Relaxed structures from a DFT study of atomic H adsorbed on Si-terminated tetragonal MoSi2(112) precovered with 8.1 Cl per nm²

They can include metastable forms and reference structures, such as a clean host or a free molecule. Learned potentials proposed many of the starting structures, and made any amorphous part.

A slab (Cl10HMo24Si60), relaxed in rev-vdW-DF2 with the first 48 atoms held:
95
Lattice="12.8556 0 0 -3.222 9.6417 0 0 0 25" pbc="T T F"
Si 3.178 3.18 6
Si 9.606 3.18 6
Si -0.039 6.394 6
Si 6.389 6.394 6
Si 3.172 9.608 6
Si 9.6 9.608 6
Si 5.609 2.397 6.673
Si 12.036 2.397 6.673
Si 2.392 5.611 6.673
Si 8.82 5.611 6.673
Si -0.825 8.825 6.673
Si 5.603 8.825 6.673
Mo 1.581 1.583 7.321
Mo 8.009 1.583 7.321
Mo 4.793 4.797 7.321
Mo 11.22 4.797 7.321
Mo 1.576 8.011 7.321
Mo 8.004 8.011 7.321
Si 3.982 0.769 7.968
Si 10.41 0.769 7.968
Si 0.765 3.983 7.968
Si 7.193 3.983 7.968
Si 3.977 7.197 7.968
Si 10.404 7.197 7.968
Si 3.196 3.199 8.641
Si 9.624 3.199 8.641
Si -0.02 6.413 8.641
Si 6.407 6.413 8.641
Si 3.191 9.627 8.641
Si 9.619 9.627 8.641
Mo 5.597 2.385 9.289
Mo 12.024 2.385 9.289
Mo 2.38 5.599 9.289
Mo 8.808 5.599 9.289
Mo -0.836 8.813 9.289
Mo 5.591 8.813 9.289
Si 1.57 1.571 9.937
Si 7.997 1.571 9.937
Si 4.781 4.785 9.937
Si 11.209 4.785 9.937
Si 1.564 7.999 9.937
Si 7.992 7.999 9.937
Si 4 0.787 10.609
Si 10.428 0.787 10.609
Si 0.784 4.001 10.609
Si 7.212 4.001 10.609
Si 3.995 7.215 10.609
Si 10.423 7.215 10.609
Mo 3.2 3.176 11.246
Mo 9.603 3.194 11.23
Mo 3.172 9.623 11.238
Mo -0.024 6.411 11.267
Mo 6.407 6.388 11.279
Mo 9.608 9.608 11.273
Si 5.611 2.372 11.884
Si 2.414 5.61 11.869
Si 8.757 5.657 11.889
Si -0.827 8.827 11.881
Si 5.589 8.828 11.892
Si 12.007 2.374 12.035
Si 8.031 1.606 12.532
Si -1.46 4.739 12.548
Si 1.594 1.616 12.658
Si 4.806 4.77 12.707
Si 1.64 8.044 12.694
Si 8.042 8.022 12.78
Mo 3.997 7.224 13.112
Mo 4.003 0.799 13.198
Mo 10.38 0.796 13.196
Mo 7.237 3.925 13.217
Mo 0.883 4.04 13.172
Mo -2.381 7.229 13.184
Si 3.24 3.139 13.79
Si 0.102 6.378 13.814
Si 6.291 6.663 13.821
Si -3.067 9.558 13.791
Si 9.582 4.832 13.968
Si 3.027 9.336 14.386
Si 5.847 2.145 14.459
Si 9.184 2.594 14.509
Si 2.739 5.491 14.491
Si -0.506 8.619 14.496
Si 5.525 8.977 14.541
H 3.425 0.607 14.853
Si 11.783 1.376 15.136
Cl -0.011 3.259 15.444
Cl 6.747 5.26 15.391
Cl 9.851 6.333 15.556
Cl 2.446 8.759 16.333
Cl 5.413 2.502 16.478
Cl -0.898 8.658 16.549
Cl 8.891 2.574 16.587
Cl 2.719 5.292 16.567
Cl 5.766 8.558 16.58
Cl 11.858 0.714 17.08

A slab (Cl10HMo24Si60), relaxed in rev-vdW-DF2 with the first 48 atoms held:
95
Lattice="12.8556 0 0 -3.222 9.6417 0 0 0 25" pbc="T T F"
Si 3.178 3.18 6
Si 9.606 3.18 6
Si -0.039 6.394 6
Si 6.389 6.394 6
Si 3.172 9.608 6
Si 9.6 9.608 6
Si 5.609 2.397 6.673
Si 12.036 2.397 6.673
Si 2.392 5.611 6.673
Si 8.82 5.611 6.673
Si -0.825 8.825 6.673
Si 5.603 8.825 6.673
Mo 1.581 1.583 7.321
Mo 8.009 1.583 7.321
Mo 4.793 4.797 7.321
Mo 11.22 4.797 7.321
Mo 1.576 8.011 7.321
Mo 8.004 8.011 7.321
Si 3.982 0.769 7.968
Si 10.41 0.769 7.968
Si 0.765 3.983 7.968
Si 7.193 3.983 7.968
Si 3.977 7.197 7.968
Si 10.404 7.197 7.968
Si 3.196 3.199 8.641
Si 9.624 3.199 8.641
Si -0.02 6.413 8.641
Si 6.407 6.413 8.641
Si 3.191 9.627 8.641
Si 9.619 9.627 8.641
Mo 5.597 2.385 9.289
Mo 12.024 2.385 9.289
Mo 2.38 5.599 9.289
Mo 8.808 5.599 9.289
Mo -0.836 8.813 9.289
Mo 5.591 8.813 9.289
Si 1.57 1.571 9.937
Si 7.997 1.571 9.937
Si 4.781 4.785 9.937
Si 11.209 4.785 9.937
Si 1.564 7.999 9.937
Si 7.992 7.999 9.937
Si 4 0.787 10.609
Si 10.428 0.787 10.609
Si 0.784 4.001 10.609
Si 7.212 4.001 10.609
Si 3.995 7.215 10.609
Si 10.423 7.215 10.609
Mo 3.196 3.199 11.241
Mo 9.599 3.197 11.229
Mo 3.19 9.604 11.235
Mo -0.021 6.401 11.259
Mo 6.386 6.394 11.27
Mo 9.609 9.613 11.273
Si 5.618 2.37 11.878
Si 2.407 5.609 11.872
Si 8.749 5.671 11.89
Si -0.818 8.824 11.875
Si 5.595 8.82 11.89
Si 12.006 2.38 12.035
Si 8.022 1.616 12.539
Si -1.465 4.743 12.555
Si 1.608 1.613 12.669
Si 4.806 4.761 12.694
Si 1.628 8.054 12.685
Si 8.034 8.018 12.819
Mo 4.021 0.787 13.124
Mo 10.372 0.812 13.189
Mo 7.226 3.941 13.219
Mo 0.877 4.044 13.169
Mo -2.38 7.233 13.181
Mo 3.994 7.222 13.191
Si 3.25 3.104 13.798
Si 0.083 6.411 13.814
Si 6.318 6.7 13.837
Si -3.059 9.557 13.797
Si 9.575 4.852 13.975
Si 2.983 9.384 14.384
Si 5.757 2.212 14.465
Si 9.179 2.614 14.503
Si 2.671 5.43 14.483
Si -0.507 8.7 14.489
Si 5.471 9.071 14.53
H 3.76 6.785 14.875
Si 11.766 1.364 15.137
Cl -0.019 3.245 15.432
Cl 6.729 5.266 15.394
Cl 9.857 6.353 15.566
Cl 2.415 8.799 16.336
Cl 5.396 2.507 16.507
Cl -0.916 8.828 16.533
Cl 8.877 2.584 16.58
Cl 2.604 5.231 16.561
Cl 5.743 8.585 16.551
Cl 11.834 0.724 17.089

A slab (Cl10HMo24Si60), relaxed in rev-vdW-DF2 with the first 48 atoms held:
95
Lattice="12.8556 0 0 -3.222 9.6417 0 0 0 25" pbc="T T F"
Si 3.178 3.18 6
Si 9.606 3.18 6
Si -0.039 6.394 6
Si 6.389 6.394 6
Si 3.172 9.608 6
Si 9.6 9.608 6
Si 5.609 2.397 6.673
Si 12.036 2.397 6.673
Si 2.392 5.611 6.673
Si 8.82 5.611 6.673
Si -0.825 8.825 6.673
Si 5.603 8.825 6.673
Mo 1.581 1.583 7.321
Mo 8.009 1.583 7.321
Mo 4.793 4.797 7.321
Mo 11.22 4.797 7.321
Mo 1.576 8.011 7.321
Mo 8.004 8.011 7.321
Si 3.982 0.769 7.968
Si 10.41 0.769 7.968
Si 0.765 3.983 7.968
Si 7.193 3.983 7.968
Si 3.977 7.197 7.968
Si 10.404 7.197 7.968
Si 3.196 3.199 8.641
Si 9.624 3.199 8.641
Si -0.02 6.413 8.641
Si 6.407 6.413 8.641
Si 3.191 9.627 8.641
Si 9.619 9.627 8.641
Mo 5.597 2.385 9.289
Mo 12.024 2.385 9.289
Mo 2.38 5.599 9.289
Mo 8.808 5.599 9.289
Mo -0.836 8.813 9.289
Mo 5.591 8.813 9.289
Si 1.57 1.571 9.937
Si 7.997 1.571 9.937
Si 4.781 4.785 9.937
Si 11.209 4.785 9.937
Si 1.564 7.999 9.937
Si 7.992 7.999 9.937
Si 4 0.787 10.609
Si 10.428 0.787 10.609
Si 0.784 4.001 10.609
Si 7.212 4.001 10.609
Si 3.995 7.215 10.609
Si 10.423 7.215 10.609
Mo 3.196 3.194 11.247
Mo 9.601 3.197 11.231
Mo 3.183 9.617 11.215
Mo -0.026 6.404 11.262
Mo 6.404 6.389 11.263
Mo 9.608 9.61 11.279
Si 5.641 2.345 11.884
Si 2.412 5.604 11.869
Si 8.759 5.658 11.886
Si -0.827 8.821 11.877
Si 5.564 8.843 11.899
Si 12.005 2.38 12.036
Si 8.038 1.626 12.519
Si -1.468 4.742 12.557
Si 1.621 8.043 12.61
Si 1.609 1.606 12.674
Si 4.782 4.773 12.706
Si 8.017 8.002 12.803
Mo 4.03 0.771 13.137
Mo 3.991 7.234 13.134
Mo 10.381 0.795 13.194
Mo 7.212 3.944 13.235
Mo 0.875 4.046 13.174
Mo -2.387 7.229 13.194
Si 3.175 3.155 13.798
Si 0.076 6.421 13.815
Si 6.304 6.519 13.798
Si -3.069 9.557 13.8
Si 9.571 4.825 13.976
Si 2.878 9.278 14.415
Si 5.477 2.425 14.468
Si 9.137 2.576 14.503
Si 2.538 5.654 14.498
Si -0.53 8.719 14.495
Si 5.737 8.788 14.518
H 7.198 0.741 14.579
Si 11.756 1.374 15.139
Cl -0.036 3.26 15.437
Cl 6.773 5.238 15.465
Cl 9.869 6.339 15.569
Cl 2.459 8.807 16.414
Cl 5.315 2.523 16.543
Cl -0.909 8.837 16.544
Cl 8.82 2.523 16.575
Cl 2.571 5.361 16.564
Cl 5.799 8.509 16.58
Cl 11.832 0.736 17.092
